Relaxed structures: P-3m1 La2O3(0001) on C2/c CaAl4O7(100)

7 cells of La2O3(0001) on 2 of CaAl4O7(100), with [5-4-10] along [01-1]; the film is strained by +4.8% and −1.4% in the plane and −2.1% along its normal. The learned potential PET-MAD placed the film on the substrate, for up to three pairs of terminations. DFT then relaxed up to 6 Å on each side of the interface, with the rest of the substrate held and the rest of the film rigid, and the same atoms of each slab alone.

The strained slab of P-3m1 La2O3(0001) alone (42 La and 63 O atoms), relaxed in r2SCAN+rVV10:
105
Lattice="5.441 8.8619 0 -5.441 8.8619 0 0 0 30.24" pbc="T T F"
O 0.668 2.111 7.087
O -0.117 5.914 7.14
O -3.971 7.135 7.073
O -0.876 9.707 7.218
O 2.264 12.162 7.22
O -1.641 13.494 7.44
O 3.03 8.401 7.488
La -2.417 5.5 7.75
La -3.215 9.303 7.74
La 1.421 4.246 7.781
La 0.653 8.012 7.811
La 3.912 10.581 7.796
La -0.006 11.791 7.809
La -0.712 15.621 7.833
O -0.831 3.722 9.2
O -1.744 7.509 9.249
O -5.339 8.818 9.17
O 0.794 13.922 9.195
O 1.21 10.098 9.343
O -2.65 11.261 9.341
O 1.913 6.211 9.383
La 0.563 1.973 10.736
La -0.252 5.786 10.734
La -4.106 7.056 10.742
La 2.762 8.311 10.71
La -1.06 9.61 10.725
La 2.045 12.118 10.736
La -1.898 13.386 10.713
O 3.657 10.438 11.289
O -0.246 11.786 11.341
O -1.017 15.541 11.261
O 1.336 4.119 11.409
O -2.542 5.376 11.38
O 0.539 7.951 11.385
O -3.309 9.178 11.418
O 0.48 1.975 13.15
O -0.297 5.773 13.15
O -4.184 7.039 13.15
O 2.812 8.305 13.15
O -1.075 9.571 13.15
O 2.034 12.103 13.15
O -1.852 13.369 13.15
La 1.313 4.123 13.778
La -2.574 5.389 13.778
La 0.535 7.921 13.778
La -3.351 9.187 13.778
La 3.645 10.453 13.778
La -0.242 11.719 13.778
La -1.019 15.517 13.778
O -1.061 3.67 15.237
O 2.048 6.202 15.237
O -1.838 7.468 15.237
O 5.157 8.733 15.237
O 1.271 9.999 15.237
O -2.615 11.265 15.237
O 0.494 13.797 15.237
La 0.446 1.958 16.692
La -0.332 5.756 16.692
La -4.218 7.022 16.692
La 2.777 8.288 16.692
La -1.109 9.554 16.692
La 2 12.086 16.692
La -1.886 13.352 16.692
O 1.281 4.105 17.323
O -2.606 5.371 17.323
O 0.503 7.903 17.323
O -3.383 9.169 17.323
O 3.612 10.435 17.323
O -0.274 11.701 17.323
O -1.051 15.499 17.323
O 0.435 1.946 19.087
O -0.342 5.744 19.087
O -4.228 7.01 19.087
O 2.767 8.276 19.087
O -1.119 9.542 19.087
O 1.99 12.074 19.087
O -1.897 13.34 19.087
La 1.266 4.093 19.735
La -2.621 5.359 19.735
La 0.488 7.891 19.735
La -3.398 9.157 19.735
La 3.597 10.423 19.735
La -0.289 11.689 19.735
La -1.066 15.487 19.735
O -1.127 3.625 21.186
O 1.982 6.157 21.186
O -1.904 7.423 21.186
O 5.091 8.689 21.186
O 1.205 9.955 21.186
O -2.681 11.221 21.186
O 0.428 13.753 21.186
La 0.222 1.821 22.716
La -0.555 5.619 22.716
La 2.554 8.151 22.716
La -1.333 9.417 22.716
La 1.777 11.949 22.716
La -2.11 13.215 22.716
La 0.999 15.747 22.716
O 1.08 3.978 23.291
O -2.806 5.244 23.291
O 0.303 7.776 23.291
O -3.584 9.041 23.291
O 3.412 10.307 23.291
O -0.475 11.573 23.291
O -1.252 15.371 23.291
